Relaxed structures from a DFT study of a Ge vacancy near the interface of pseudomorphic Si0.75Ge0.25 on Si(001)

They can include metastable forms and reference structures, such as a clean host or a free molecule. Learned potentials proposed many of the starting structures, and made any amorphous part.

A periodic cell (Ge29Si210), relaxed in r2SCAN:
239
Lattice="12.174 0 0 0 12.174 0 0 0 32.9198" pbc="T T T"
Si 7.914 0.601 0.707
Si 11.563 1.853 0.708
Si 3.037 3.027 0.735
Si 6.681 4.292 0.714
Ge 10.343 5.477 0.73
Si 1.83 6.683 0.727
Si 5.469 7.927 0.728
Ge 9.12 9.137 0.729
Ge 0.629 10.307 0.706
Si 4.27 11.564 0.737
Ge 0.013 0.023 2.106
Si 3.656 1.208 2.114
Ge 7.307 2.445 2.107
Si 10.968 3.634 2.123
Si 2.409 4.849 2.086
Si 6.109 6.116 2.088
Si 9.751 7.312 2.138
Si 1.229 8.479 2.13
Si 4.857 9.739 2.116
Si 8.475 10.979 2.11
Si 1.855 0.597 3.503
Si 5.469 1.799 3.494
Si 9.164 3.032 3.499
Si 0.602 4.273 3.483
Ge 4.25 5.496 3.472
Si 7.919 6.723 3.474
Si 11.578 7.895 3.501
Si 3.037 9.132 3.498
Si 6.675 10.355 3.492
Ge 10.31 11.567 3.522
Si 7.312 8.533 4.84
Si 6.091 0.004 4.875
Si 9.727 1.245 4.917
Ge 1.206 2.432 4.896
Ge 4.869 3.627 4.917
Ge 8.536 4.881 4.881
Si 12.172 6.076 4.881
Si 3.61 7.317 4.878
Si 10.973 9.71 4.864
Si 2.449 10.957 4.873
Ge 5.489 7.883 6.234
Si 4.254 11.614 6.228
Si 7.901 0.644 6.256
Si 11.534 1.828 6.305
Si 3.019 3.052 6.319
Si 6.718 4.251 6.298
Si 10.382 5.464 6.287
Si 1.809 6.68 6.259
Ge 9.153 9.109 6.272
Ge 0.6 10.339 6.292
Si 3.654 1.226 7.647
Ge 4.883 9.785 7.62
Si 0.001 0.033 7.685
Si 7.333 2.439 7.658
Si 10.958 3.652 7.682
Si 2.399 4.879 7.662
Si 6.085 6.051 7.658
Si 9.721 7.246 7.663
Si 1.175 8.451 7.667
Ge 8.574 11.025 7.697
Si 1.835 0.625 9.026
Si 5.493 1.849 8.984
Si 4.246 5.449 8.993
Si 7.908 6.652 9.019
Ge 3.006 9.132 9.019
Si 6.714 10.366 9.021
Si 9.144 3.041 9.066
Si 0.595 4.255 9.071
Ge 11.515 7.832 9.127
Si 10.418 11.657 9.145
Ge 6.149 0.041 10.393
Si 1.259 2.442 10.412
Si 4.867 3.644 10.353
Si 8.486 4.85 10.416
Ge 3.626 7.254 10.424
Ge 7.296 8.51 10.392
Si 10.953 9.762 10.446
Si 2.396 10.98 10.388
Si 9.848 1.347 10.557
Si 12.085 5.937 10.579
Si 3.086 3.046 11.734
Si 6.646 4.265 11.729
Si 7.986 0.658 11.809
Si 1.774 6.642 11.816
Si 5.472 7.87 11.798
Si 9.123 9.155 11.785
Si 0.622 10.35 11.776
Ge 4.246 11.583 11.767
Ge 11.729 2.067 12.071
Ge 10.188 5.238 12.076
Si 3.641 1.244 13.143
Si 7.341 2.503 13.105
Si 2.422 4.812 13.13
Si 9.649 7.318 13.15
Si 1.222 8.517 13.131
Si 6.061 6.058 13.153
Ge 4.879 9.713 13.184
Si 8.543 10.979 13.159
Si 0.058 12.158 13.171
Si 9.216 3.342 14.247
Si 0.505 3.978 14.213
Si 1.881 0.528 14.532
Ge 5.505 1.852 14.52
Si 4.231 5.455 14.519
Si 7.849 6.751 14.54
Ge 11.524 7.922 14.493
Si 3.018 9.087 14.542
Si 6.73 10.378 14.54
Si 10.381 11.583 14.497
Ge 9.775 1.387 15.72
Ge 12.132 5.9 15.726
Si 8.501 4.915 15.846
Si 6.104 0.004 15.903
Ge 1.235 2.399 15.856
Si 4.871 3.681 15.908
Si 3.638 7.27 15.886
Si 7.279 8.558 15.909
Si 10.944 9.774 15.904
Si 2.463 10.909 15.907
Si 7.938 0.678 17.194
Si 6.702 4.274 17.24
Si 10.321 5.457 17.23
Si 1.8 6.617 17.19
Si 11.559 1.839 17.252
Si 3.068 3.054 17.261
Si 5.457 7.919 17.255
Si 9.126 9.143 17.255
Si 0.608 10.346 17.253
Si 4.276 11.555 17.261
Si 12.164 0.002 18.608
Si 3.653 1.213 18.61
Si 7.309 2.452 18.605
Si 10.946 3.655 18.616
Si 2.428 4.86 18.619
Si 6.092 6.096 18.609
Si 9.747 7.303 18.596
Si 1.197 8.475 18.566
Si 4.866 9.736 18.627
Si 8.536 11.003 18.579
Si 1.818 0.613 19.969
Si 5.481 1.83 19.97
Si 9.129 3.045 19.983
Si 0.599 4.261 19.98
Si 4.263 5.48 19.972
Si 7.922 6.7 19.969
Si 11.564 7.905 19.969
Si 3.022 9.108 19.953
Si 6.708 10.369 19.957
Si 10.346 11.569 19.977
Si 6.087 0.004 21.336
Si 9.736 1.218 21.345
Si 1.212 2.435 21.342
Si 4.869 3.654 21.337
Si 8.521 4.875 21.342
Si -0.001 6.087 21.344
Si 3.65 7.304 21.336
Si 7.317 8.535 21.325
Si 10.955 9.736 21.333
Si 2.42 10.946 21.321
Si 7.91 0.608 22.707
Si 11.562 1.826 22.709
Si 3.041 3.045 22.701
Si 6.695 4.264 22.704
Si 10.347 5.479 22.708
Si 1.826 6.696 22.706
Si 5.484 7.922 22.69
Si 9.134 9.131 22.705
Si 0.603 10.348 22.701
Si 4.252 11.56 22.687
Si 12.171 -0.001 24.071
Si 3.647 1.213 24.06
Si 7.302 2.436 24.07
Si 10.955 3.653 24.074
Si 2.434 4.87 24.07
Si 6.087 6.094 24.063
Si 9.739 7.305 24.072
Si 1.216 8.524 24.069
Si 4.869 9.741 24.061
Si 8.521 10.956 24.072
Si 1.824 0.611 25.433
Si 5.474 1.823 25.428
Si 9.128 3.042 25.437
Si 0.608 4.263 25.437
Si 4.262 5.482 25.43
Si 7.912 6.695 25.434
Si 11.565 7.915 25.437
Si 3.044 9.134 25.43
Si 6.692 10.347 25.433
Si 10.346 11.566 25.439
Si 6.083 0 26.799
Si 9.738 1.219 26.806
Si 1.217 2.437 26.802
Si 4.868 3.652 26.793
Si 8.517 4.867 26.802
Si 12.172 6.088 26.804
Si 3.651 7.307 26.795
Si 7.303 8.521 26.799
Si 10.956 9.74 26.803
Si 2.436 10.96 26.798
Si 7.907 0.608 28.167
Si 11.567 1.83 28.17
Si 3.046 3.047 28.165
Si 6.69 4.256 28.166
Si 10.344 5.475 28.166
Si 1.828 6.699 28.165
Si 5.477 7.91 28.161
Si 9.128 9.132 28.167
Si 0.611 10.35 28.164
Si 4.259 11.568 28.168
Si 0.005 0.002 29.531
Si 3.653 1.223 29.536
Si 7.297 2.432 29.536
Si 10.955 3.654 29.541
Si 2.437 4.874 29.53
Si 6.076 6.082 29.53
Si 9.732 7.301 29.528
Si 1.221 8.526 29.531
Si 4.872 9.736 29.524
Si 8.519 10.959 29.534
Si 1.829 0.61 30.901
Si 5.474 1.829 30.913
Si 9.123 3.04 30.9
Si 0.616 4.265 30.899
Si 4.255 5.479 30.909
Si 7.9 6.696 30.891
Si 11.563 7.908 30.884
Si 3.054 9.126 30.897
Si 6.69 10.35 30.896
Si 10.351 11.573 30.892
Si 10.953 9.735 32.232
Si 9.741 1.218 32.271
Si 1.221 2.437 32.268
Si 4.857 3.654 32.283
Si 8.494 4.867 32.252
Si 0.019 6.098 32.257
Si 3.65 7.305 32.281
Si 7.273 8.516 32.255
Si 2.474 10.96 32.254
Si 6.086 12.171 32.273

A periodic cell (Ge29Si210, charge +1, net moment 1 μB), relaxed in r2SCAN:
239
Lattice="12.174 0 0 0 12.174 0 0 0 32.9198" pbc="T T T"
Si 7.915 0.595 0.699
Si 11.564 1.849 0.703
Si 3.037 3.025 0.726
Si 6.681 4.285 0.703
Ge 10.344 5.471 0.723
Si 1.83 6.68 0.719
Si 5.47 7.922 0.718
Ge 9.122 9.131 0.722
Ge 0.631 10.303 0.701
Si 4.27 11.56 0.728
Ge 0.013 0.018 2.099
Si 3.657 1.205 2.101
Ge 7.309 2.439 2.095
Si 10.969 3.629 2.115
Si 2.408 4.846 2.075
Si 6.108 6.108 2.073
Si 9.752 7.306 2.129
Si 1.233 8.475 2.122
Si 4.859 9.734 2.103
Si 8.475 10.973 2.101
Si 1.859 0.594 3.49
Si 5.471 1.792 3.479
Si 9.163 3.024 3.488
Si 0.604 4.268 3.472
Ge 4.25 5.492 3.456
Si 7.917 6.71 3.456
Si 11.582 7.888 3.489
Si 3.044 9.126 3.486
Si 6.674 10.347 3.479
Ge 10.309 11.561 3.511
Si 7.305 8.516 4.819
Si 10.975 9.702 4.848
Si 9.723 1.238 4.905
Ge 1.209 2.427 4.882
Ge 4.87 3.622 4.895
Ge 8.536 4.873 4.867
Si 0.005 6.071 4.87
Si 3.619 7.31 4.866
Si 2.459 10.954 4.855
Si 6.089 12.171 4.858
Si 7.894 0.634 6.24
Si 1.82 6.674 6.243
Ge 5.494 7.872 6.231
Ge 9.146 9.084 6.238
Si 4.26 11.606 6.218
Si 11.536 1.819 6.285
Si 3.028 3.043 6.3
Si 6.714 4.246 6.279
Si 10.384 5.456 6.267
Ge 0.61 10.338 6.263
Si 3.655 1.22 7.635
Si 7.312 2.432 7.636
Si 2.422 4.872 7.64
Si 9.725 7.235 7.644
Si 1.195 8.46 7.636
Ge 4.887 9.777 7.612
Si 0.001 0.021 7.661
Si 10.96 3.643 7.657
Si 6.097 6.037 7.657
Ge 8.554 10.989 7.653
Si 1.83 0.62 9.007
Si 5.482 1.846 8.986
Si 9.135 3.022 9.023
Si 0.609 4.255 9.028
Si 4.258 5.441 8.995
Si 7.928 6.636 9.019
Ge 3.008 9.136 9.011
Si 6.715 10.351 9.014
Ge 11.529 7.858 9.076
Si 10.399 11.595 9.074
Ge 6.131 0.026 10.384
Si 9.779 1.258 10.443
Si 1.247 2.448 10.383
Si 4.864 3.64 10.372
Si 8.511 4.812 10.412
Ge 3.649 7.261 10.413
Ge 7.31 8.495 10.389
Si 10.955 9.751 10.433
Si 2.388 10.983 10.381
Si 12.15 5.981 10.496
Si 3.054 3.05 11.748
Si 6.671 4.252 11.745
Si 7.972 0.623 11.792
Si 1.793 6.674 11.799
Si 5.486 7.869 11.798
Si 9.138 9.132 11.781
Si 0.611 10.359 11.768
Ge 4.234 11.58 11.764
Ge 11.616 1.941 11.88
Ge 10.306 5.303 11.963
Si 3.643 1.252 13.14
Si 7.383 2.48 13.104
Si 2.39 4.839 13.125
Si 1.224 8.534 13.129
Si 6.065 6.052 13.153
Si 9.681 7.294 13.16
Ge 4.88 9.713 13.181
Si 8.544 10.957 13.156
Si 0.028 12.169 13.163
Si 9.228 3.226 14.378
Si 0.522 4.182 14.403
Si 1.859 0.569 14.515
Ge 5.519 1.851 14.519
Si 4.22 5.467 14.522
Si 7.865 6.725 14.536
Ge 11.532 7.958 14.508
Si 3.014 9.109 14.543
Si 6.731 10.368 14.542
Si 10.369 11.575 14.504
Ge 9.765 1.318 15.801
Ge 12.142 6.024 15.849
Ge 1.198 2.418 15.867
Si 4.87 3.686 15.901
Si 8.525 4.906 15.865
Si 3.64 7.291 15.89
Si 7.294 8.544 15.905
Si 10.941 9.789 15.921
Si 2.443 10.941 15.899
Si 6.101 12.171 15.906
Si 7.91 0.653 17.239
Si 6.702 4.276 17.249
Si 11.555 1.838 17.295
Si 3.063 3.07 17.265
Si 10.313 5.478 17.282
Si 1.838 6.673 17.257
Si 5.467 7.924 17.256
Si 9.123 9.146 17.267
Si 0.608 10.364 17.265
Si 4.263 11.566 17.258
Si 12.169 0.004 18.637
Si 3.646 1.221 18.614
Si 7.302 2.456 18.62
Si 10.943 3.663 18.643
Si 2.43 4.87 18.637
Si 6.092 6.103 18.616
Si 9.735 7.321 18.63
Si 1.204 8.516 18.607
Si 4.864 9.745 18.626
Si 8.528 10.989 18.608
Si 1.823 0.62 19.989
Si 5.472 1.838 19.981
Si 9.121 3.05 20.001
Si 0.601 4.269 19.999
Si 4.269 5.485 19.988
Si 7.91 6.709 19.991
Si 11.564 7.918 19.99
Si 3.034 9.129 19.978
Si 6.696 10.368 19.975
Si 10.342 11.572 19.994
Si 6.081 0.01 21.346
Si 3.65 7.312 21.348
Si 7.304 8.54 21.346
Si 2.427 10.96 21.345
Si 9.732 1.223 21.359
Si 1.214 2.442 21.357
Si 4.867 3.659 21.352
Si 8.515 4.881 21.356
Si 12.172 6.096 21.358
Si 10.952 9.745 21.353
Si 7.906 0.613 22.717
Si 11.561 1.831 22.719
Si 3.04 3.051 22.716
Si 6.693 4.267 22.718
Si 10.345 5.485 22.718
Si 1.826 6.703 22.717
Si 5.478 7.925 22.709
Si 9.128 9.136 22.717
Si 0.604 10.355 22.715
Si 4.255 11.569 22.708
Si 12.17 0.005 24.081
Si 3.647 1.221 24.075
Si 7.3 2.438 24.08
Si 10.953 3.658 24.081
Si 2.433 4.876 24.08
Si 6.084 6.096 24.076
Si 9.736 7.309 24.081
Si 1.215 8.529 24.079
Si 4.866 9.746 24.075
Si 8.517 10.961 24.081
Si 1.823 0.615 25.442
Si 5.474 1.827 25.439
Si 9.127 3.045 25.443
Si 0.607 4.266 25.443
Si 4.26 5.484 25.44
Si 7.911 6.697 25.442
Si 11.563 7.917 25.443
Si 3.042 9.137 25.44
Si 6.691 10.35 25.442
Si 10.344 11.57 25.445
Si 6.082 0.002 26.805
Si 9.736 1.221 26.811
Si 1.216 2.441 26.807
Si 4.867 3.654 26.801
Si 8.516 4.869 26.806
Si 12.171 6.091 26.808
Si 3.649 7.309 26.802
Si 7.303 8.523 26.805
Si 10.954 9.743 26.807
Si 2.433 10.963 26.804
Si 7.907 0.609 28.169
Si 11.566 1.831 28.172
Si 3.045 3.047 28.168
Si 6.69 4.257 28.169
Si 10.343 5.475 28.169
Si 1.826 6.7 28.167
Si 5.477 7.91 28.164
Si 9.128 9.133 28.169
Si 0.609 10.351 28.167
Si 4.257 11.568 28.171
Si 0.004 0.002 29.531
Si 3.652 1.222 29.536
Si 7.297 2.432 29.536
Si 10.955 3.654 29.54
Si 2.436 4.874 29.531
Si 6.076 6.083 29.53
Si 9.732 7.301 29.528
Si 1.22 8.526 29.531
Si 4.871 9.736 29.525
Si 8.519 10.959 29.534
Si 1.828 0.608 30.899
Si 5.474 1.826 30.909
Si 9.124 3.038 30.898
Si 0.615 4.263 30.897
Si 4.255 5.477 30.905
Si 7.901 6.694 30.888
Si 11.563 7.906 30.882
Si 3.053 9.124 30.894
Si 6.69 10.348 30.893
Si 10.351 11.571 30.891
Si 8.494 4.864 32.246
Si 7.275 8.513 32.25
Si 10.954 9.733 32.228
Si 2.474 10.958 32.249
Si 9.742 1.215 32.267
Si 1.22 2.435 32.263
Si 4.856 3.651 32.276
Si 0.019 6.096 32.253
Si 3.65 7.302 32.275
Si 6.086 12.168 32.268

A periodic cell (Ge29Si210, charge +2), relaxed in r2SCAN:
239
Lattice="12.174 0 0 0 12.174 0 0 0 32.9198" pbc="T T T"
Si 7.915 0.596 0.695
Si 11.563 1.852 0.699
Si 3.036 3.028 0.721
Si 6.68 4.287 0.699
Ge 10.342 5.474 0.72
Si 1.828 6.684 0.715
Si 5.469 7.924 0.713
Ge 9.119 9.134 0.719
Ge 0.63 10.306 0.698
Si 4.269 11.563 0.722
Ge 0.011 0.021 2.094
Si 3.656 1.209 2.093
Ge 7.308 2.441 2.089
Si 10.967 3.632 2.112
Si 2.405 4.85 2.068
Si 6.106 6.112 2.067
Si 9.75 7.31 2.125
Si 1.232 8.479 2.118
Si 4.856 9.736 2.096
Si 8.47 10.975 2.098
Ge 4.248 5.496 3.446
Si 1.859 0.6 3.481
Si 5.47 1.794 3.469
Si 9.16 3.027 3.482
Si 0.603 4.272 3.466
Si 7.914 6.714 3.451
Si 11.581 7.892 3.484
Si 3.044 9.131 3.48
Si 6.668 10.351 3.474
Ge 10.306 11.566 3.503
Si 7.297 8.521 4.812
Si 10.972 9.708 4.841
Si 2.461 10.963 4.846
Si 6.079 0.001 4.854
Si 9.718 1.241 4.899
Ge 1.208 2.431 4.875
Ge 4.868 3.625 4.879
Ge 8.532 4.877 4.859
Si 0.005 6.076 4.863
Si 3.62 7.314 4.857
Si 7.885 0.636 6.229
Si 1.824 6.681 6.233
Ge 5.491 7.877 6.228
Ge 9.142 9.089 6.226
Ge 0.611 10.351 6.247
Si 4.252 11.612 6.22
Si 11.532 1.824 6.273
Si 3.031 3.045 6.285
Si 6.706 4.252 6.266
Si 10.383 5.461 6.255
Si 3.641 1.231 7.64
Si 7.291 2.434 7.619
Si 10.957 3.648 7.645
Si 2.439 4.878 7.622
Si 9.723 7.24 7.632
Si 1.206 8.478 7.616
Ge 4.883 9.782 7.61
Ge 8.539 10.99 7.642
Si 12.168 0.029 7.653
Si 6.098 6.038 7.652
Si 1.811 0.63 9.011
Si 5.473 1.85 8.986
Si 9.117 3.022 8.989
Si 0.621 4.268 8.994
Si 4.262 5.445 8.995
Si 7.932 6.639 9.01
Ge 11.535 7.893 9.037
Ge 3.007 9.146 9.011
Si 6.712 10.348 9.013
Si 10.392 11.584 9.052
Ge 6.112 0.021 10.378
Si 9.727 1.244 10.402
Si 1.232 2.483 10.388
Si 4.864 3.643 10.38
Si 8.513 4.799 10.397
Si 0.027 6.029 10.431
Ge 3.66 7.271 10.41
Ge 7.314 8.49 10.388
Si 10.95 9.758 10.431
Si 2.377 10.996 10.383
Si 7.954 0.594 11.786
Ge 11.547 1.935 11.81
Si 3.044 3.066 11.759
Si 6.681 4.245 11.753
Ge 10.371 5.344 11.835
Si 1.803 6.702 11.793
Si 5.494 7.868 11.8
Si 9.149 9.103 11.779
Si 0.594 10.392 11.767
Ge 4.223 11.583 11.768
Si 3.635 1.258 13.142
Si 7.382 2.454 13.103
Si 2.373 4.861 13.133
Si 1.219 8.56 13.13
Si -0.001 0.041 13.178
Si 6.066 6.045 13.155
Si 9.709 7.254 13.164
Ge 4.877 9.713 13.18
Si 8.543 10.932 13.156
Si 0.517 4.227 14.447
Si 1.849 0.585 14.519
Ge 5.513 1.841 14.529
Si 9.171 3.107 14.486
Si 4.217 5.469 14.526
Si 7.878 6.697 14.529
Ge 11.543 7.954 14.512
Si 3.013 9.114 14.547
Si 6.732 10.353 14.545
Si 10.36 11.554 14.513
Ge 9.756 1.247 15.872
Ge 1.187 2.429 15.877
Si 4.869 3.685 15.904
Si 8.542 4.893 15.878
Ge 12.152 6.051 15.89
Si 3.642 7.295 15.894
Si 7.305 8.525 15.902
Si 10.943 9.776 15.929
Si 2.435 10.946 15.899
Si 6.098 12.156 15.91
Si 7.884 0.621 17.281
Si 11.56 1.829 17.32
Si 3.061 3.07 17.274
Si 6.703 4.264 17.257
Si 10.318 5.474 17.303
Si 1.854 6.682 17.282
Si 5.475 7.917 17.256
Si 9.124 9.135 17.273
Si 0.609 10.359 17.271
Si 4.256 11.561 17.262
Si 3.646 1.218 18.619
Si 7.3 2.449 18.635
Si 2.433 4.867 18.649
Si 6.095 6.098 18.622
Si 9.734 7.318 18.645
Si 1.208 8.52 18.623
Si 4.866 9.739 18.627
Si 8.524 10.965 18.633
Si 10.944 3.657 18.66
Si 0 12.168 18.653
Si 1.828 0.613 20.001
Si 5.468 1.834 19.994
Si 9.12 3.045 20.014
Si 0.604 4.264 20.01
Si 4.274 5.48 19.997
Si 7.909 6.704 20.002
Si 11.567 7.915 20
Si 3.041 9.127 19.988
Si 6.69 10.356 19.991
Si 10.343 11.565 20.006
Si 6.081 0.005 21.355
Si 9.732 1.216 21.368
Si 1.216 2.436 21.365
Si 4.868 3.656 21.363
Si 8.515 4.877 21.366
Si 0 6.093 21.367
Si 3.652 7.308 21.357
Si 7.301 8.531 21.36
Si 10.954 9.739 21.364
Si 2.433 10.955 21.356
Si 7.906 0.609 22.725
Si 11.562 1.827 22.726
Si 3.04 3.048 22.725
Si 6.693 4.263 22.728
Si 10.346 5.482 22.725
Si 1.828 6.699 22.724
Si 5.477 7.919 22.721
Si 9.128 9.132 22.725
Si 0.607 10.351 22.723
Si 4.258 11.566 22.719
Si 12.171 0.002 24.087
Si 3.648 1.219 24.083
Si 7.301 2.435 24.087
Si 10.954 3.655 24.087
Si 2.433 4.874 24.087
Si 6.084 6.091 24.085
Si 9.736 7.306 24.087
Si 1.217 8.526 24.085
Si 4.867 9.743 24.085
Si 8.517 10.958 24.088
Si 1.823 0.612 25.447
Si 5.474 1.825 25.446
Si 9.128 3.042 25.448
Si 0.607 4.264 25.448
Si 4.259 5.481 25.447
Si 7.912 6.695 25.448
Si 11.564 7.915 25.448
Si 3.042 9.135 25.447
Si 6.692 10.347 25.449
Si 10.345 11.567 25.449
Si 6.082 0 26.81
Si 9.737 1.219 26.814
Si 1.216 2.439 26.811
Si 4.867 3.652 26.807
Si 8.517 4.867 26.81
Si 12.17 6.089 26.811
Si 3.649 7.308 26.807
Si 7.303 8.521 26.809
Si 10.954 9.741 26.81
Si 2.433 10.961 26.809
Si 7.908 0.608 28.172
Si 11.565 1.83 28.174
Si 3.044 3.046 28.171
Si 6.69 4.257 28.172
Si 10.343 5.475 28.171
Si 1.826 6.699 28.17
Si 5.477 7.91 28.167
Si 9.129 9.132 28.172
Si 0.609 10.35 28.169
Si 4.257 11.567 28.174
Si 0.003 0.002 29.531
Si 3.651 1.222 29.537
Si 7.297 2.432 29.537
Si 10.954 3.654 29.541
Si 2.434 4.873 29.532
Si 6.076 6.083 29.531
Si 9.731 7.301 29.528
Si 1.219 8.525 29.532
Si 4.87 9.736 29.526
Si 8.519 10.959 29.535
Si 1.827 0.609 30.898
Si 5.474 1.827 30.908
Si 9.123 3.038 30.897
Si 0.614 4.264 30.896
Si 4.254 5.478 30.904
Si 7.901 6.695 30.887
Si 11.562 7.908 30.882
Si 3.052 9.125 30.893
Si 6.69 10.349 30.892
Si 10.351 11.572 30.89
Si 8.494 4.866 32.244
Si 7.274 8.514 32.247
Si 10.952 9.734 32.227
Si 2.472 10.96 32.246
Si 9.741 1.216 32.265
Si 1.218 2.436 32.261
Si 4.855 3.653 32.273
Si 0.017 6.097 32.251
Si 3.648 7.304 32.272
Si 6.085 12.169 32.265

A periodic cell (Ge29Si210, charge -1, net moment 1 μB), relaxed in r2SCAN:
239
Lattice="12.174 0 0 0 12.174 0 0 0 32.9198" pbc="T T T"
Si 7.914 0.598 0.696
Si 11.563 1.853 0.703
Si 3.037 3.031 0.72
Si 6.678 4.284 0.699
Ge 10.342 5.473 0.724
Si 1.828 6.684 0.716
Si 5.468 7.923 0.712
Ge 9.121 9.133 0.721
Ge 0.627 10.31 0.699
Si 4.268 11.564 0.721
Ge 0.012 0.025 2.1
Si 3.657 1.212 2.091
Ge 7.307 2.44 2.094
Si 10.966 3.631 2.117
Si 2.405 4.851 2.072
Si 6.102 6.107 2.065
Si 9.747 7.307 2.13
Si 1.228 8.48 2.116
Si 4.855 9.736 2.094
Si 8.472 10.976 2.097
Si 7.906 6.709 3.45
Si 1.863 0.606 3.483
Si 5.466 1.793 3.474
Si 9.159 3.028 3.49
Si 0.602 4.273 3.472
Ge 4.245 5.497 3.452
Si 11.579 7.892 3.486
Si 3.038 9.135 3.474
Si 6.668 10.349 3.469
Ge 10.305 11.567 3.508
Si 7.29 8.515 4.805
Si 10.971 9.707 4.84
Si 2.464 10.966 4.843
Si 9.714 1.241 4.907
Ge 1.207 2.431 4.883
Ge 4.864 3.624 4.887
Ge 8.528 4.877 4.867
Si 0.004 6.076 4.87
Si 3.61 7.323 4.855
Si 6.083 12.168 4.852
Si 7.878 0.635 6.237
Si 1.824 6.681 6.241
Ge 5.475 7.888 6.226
Ge 9.131 9.084 6.214
Ge 0.617 10.352 6.239
Si 4.26 11.606 6.223
Si 11.53 1.822 6.282
Si 3.03 3.044 6.299
Si 6.698 4.253 6.275
Si 10.38 5.463 6.264
Si 12.171 0.016 7.648
Si 3.649 1.218 7.639
Si 7.291 2.437 7.63
Si 2.431 4.874 7.638
Si 6.078 6.054 7.643
Si 9.719 7.254 7.626
Si 1.197 8.483 7.613
Ge 4.879 9.783 7.636
Ge 8.539 10.977 7.634
Si 10.953 3.648 7.651
Si 1.82 0.626 9.001
Si 5.467 1.856 9.004
Si 9.11 3.026 8.999
Si 0.616 4.264 9.01
Si 4.262 5.438 9.013
Si 7.908 6.648 8.982
Ge 11.541 7.888 9.036
Ge 2.994 9.134 9.031
Si 6.717 10.359 9.035
Si 10.38 11.579 9.038
Ge 6.14 0.045 10.409
Si 9.786 1.237 10.377
Si 1.208 2.437 10.369
Si 4.859 3.642 10.421
Si 8.515 4.855 10.357
Si 12.121 6.021 10.427
Ge 3.627 7.246 10.439
Ge 7.316 8.491 10.398
Si 10.95 9.758 10.422
Si 2.371 10.991 10.393
Si 8.012 0.645 11.793
Ge 11.505 2.081 11.831
Si 2.997 3.06 11.765
Si 6.721 4.25 11.754
Si 1.74 6.655 11.803
Si 5.483 7.857 11.806
Si 9.16 9.097 11.801
Si 0.584 10.394 11.791
Ge 4.228 11.594 11.773
Ge 10.36 5.177 11.86
Si 0.005 0.096 13.121
Si 7.585 2.539 13.14
Si 9.71 7.197 13.105
Si 1.196 8.532 13.13
Si 8.568 10.957 13.148
Si 3.676 1.281 13.154
Si 2.205 4.795 13.168
Si 6.032 6.024 13.164
Ge 4.878 9.713 13.182
Si 1.853 0.605 14.508
Ge 5.621 1.886 14.492
Si 9.544 3.257 14.471
Ge 0.158 4.119 14.517
Si 4.13 5.43 14.501
Si 7.882 6.683 14.515
Ge 11.52 7.896 14.523
Si 3.002 9.102 14.538
Si 6.749 10.365 14.534
Si 10.395 11.587 14.504
Si 6.118 0.003 15.895
Ge 9.782 1.288 15.866
Ge 1.209 2.413 15.933
Si 4.882 3.685 15.895
Si 8.578 4.896 15.884
Si 12.14 6.064 15.933
Si 3.625 7.276 15.883
Si 7.311 8.52 15.882
Si 10.947 9.773 15.897
Si 2.433 10.952 15.878
Si 6.726 4.279 17.235
Si 5.471 7.911 17.232
Si 4.266 11.569 17.237
Si 7.918 0.637 17.259
Si 3.082 3.055 17.277
Si 10.335 5.522 17.318
Si 1.816 6.674 17.263
Si 9.128 9.144 17.26
Si 0.609 10.353 17.259
Si 11.58 1.794 17.352
Si 3.663 1.212 18.622
Si 7.304 2.454 18.62
Si 10.957 3.663 18.646
Si 2.446 4.869 18.637
Si 6.104 6.1 18.609
Si 1.217 8.52 18.617
Si 4.87 9.741 18.605
Si 8.527 10.975 18.619
Si 9.734 7.342 18.661
Si 0.006 12.143 18.674
Si 1.842 0.606 20.001
Si 5.484 1.83 19.988
Si 9.128 3.052 19.997
Si 0.615 4.264 20
Si 4.278 5.487 19.983
Si 7.906 6.715 20.001
Si 11.574 7.928 20.003
Si 3.046 9.134 19.977
Si 6.696 10.356 19.975
Si 10.342 11.553 20.012
Si 6.092 0.003 21.35
Si 4.874 3.658 21.35
Si 3.659 7.312 21.346
Si 9.738 1.221 21.357
Si 1.223 2.435 21.357
Si 8.519 4.88 21.355
Si 0.007 6.094 21.358
Si 7.299 8.538 21.358
Si 10.957 9.739 21.376
Si 2.446 10.954 21.358
Si 7.915 0.608 22.719
Si 11.567 1.828 22.717
Si 3.048 3.05 22.716
Si 6.697 4.264 22.718
Si 10.35 5.483 22.716
Si 1.834 6.703 22.715
Si 5.477 7.923 22.719
Si 9.127 9.13 22.727
Si 0.616 10.354 22.723
Si 4.269 11.568 22.718
Si 0.003 0.006 24.084
Si 3.655 1.222 24.078
Si 7.305 2.436 24.079
Si 10.958 3.655 24.079
Si 2.438 4.875 24.079
Si 6.087 6.092 24.078
Si 9.738 7.303 24.085
Si 1.221 8.526 24.082
Si 4.872 9.745 24.085
Si 8.524 10.959 24.087
Si 1.829 0.616 25.443
Si 5.48 1.827 25.442
Si 9.132 3.043 25.442
Si 0.61 4.266 25.441
Si 4.263 5.482 25.442
Si 7.913 6.694 25.445
Si 11.567 7.915 25.443
Si 3.045 9.137 25.445
Si 6.697 10.349 25.448
Si 10.351 11.569 25.447
Si 6.085 0.002 26.808
Si 9.74 1.221 26.81
Si 1.219 2.442 26.807
Si 4.87 3.654 26.803
Si 8.519 4.866 26.807
Si -0.001 6.089 26.807
Si 3.653 7.308 26.803
Si 7.307 8.521 26.807
Si 10.959 9.741 26.808
Si 2.436 10.963 26.806
Si 7.91 0.61 28.169
Si 11.568 1.832 28.171
Si 3.046 3.048 28.169
Si 6.693 4.257 28.171
Si 10.345 5.475 28.168
Si 1.828 6.7 28.167
Si 5.479 7.911 28.164
Si 9.132 9.132 28.17
Si 0.611 10.351 28.168
Si 4.259 11.569 28.171
Si 0.004 0.003 29.53
Si 3.652 1.223 29.535
Si 7.299 2.432 29.536
Si 10.956 3.654 29.54
Si 2.436 4.874 29.53
Si 6.079 6.084 29.53
Si 9.734 7.301 29.527
Si 1.221 8.526 29.53
Si 4.872 9.736 29.524
Si 8.521 10.96 29.533
Si 1.827 0.611 30.898
Si 5.474 1.827 30.906
Si 9.124 3.039 30.897
Si 0.615 4.265 30.896
Si 4.256 5.479 30.902
Si 7.903 6.695 30.888
Si 11.563 7.908 30.882
Si 3.053 9.126 30.892
Si 6.691 10.349 30.892
Si 10.351 11.573 30.89
Si 8.494 4.865 32.246
Si 7.275 8.514 32.248
Si 10.952 9.735 32.227
Si 2.471 10.96 32.246
Si 9.742 1.218 32.266
Si 1.219 2.438 32.262
Si 4.855 3.652 32.27
Si 0.017 6.097 32.252
Si 3.648 7.304 32.271
Si 6.086 12.17 32.264
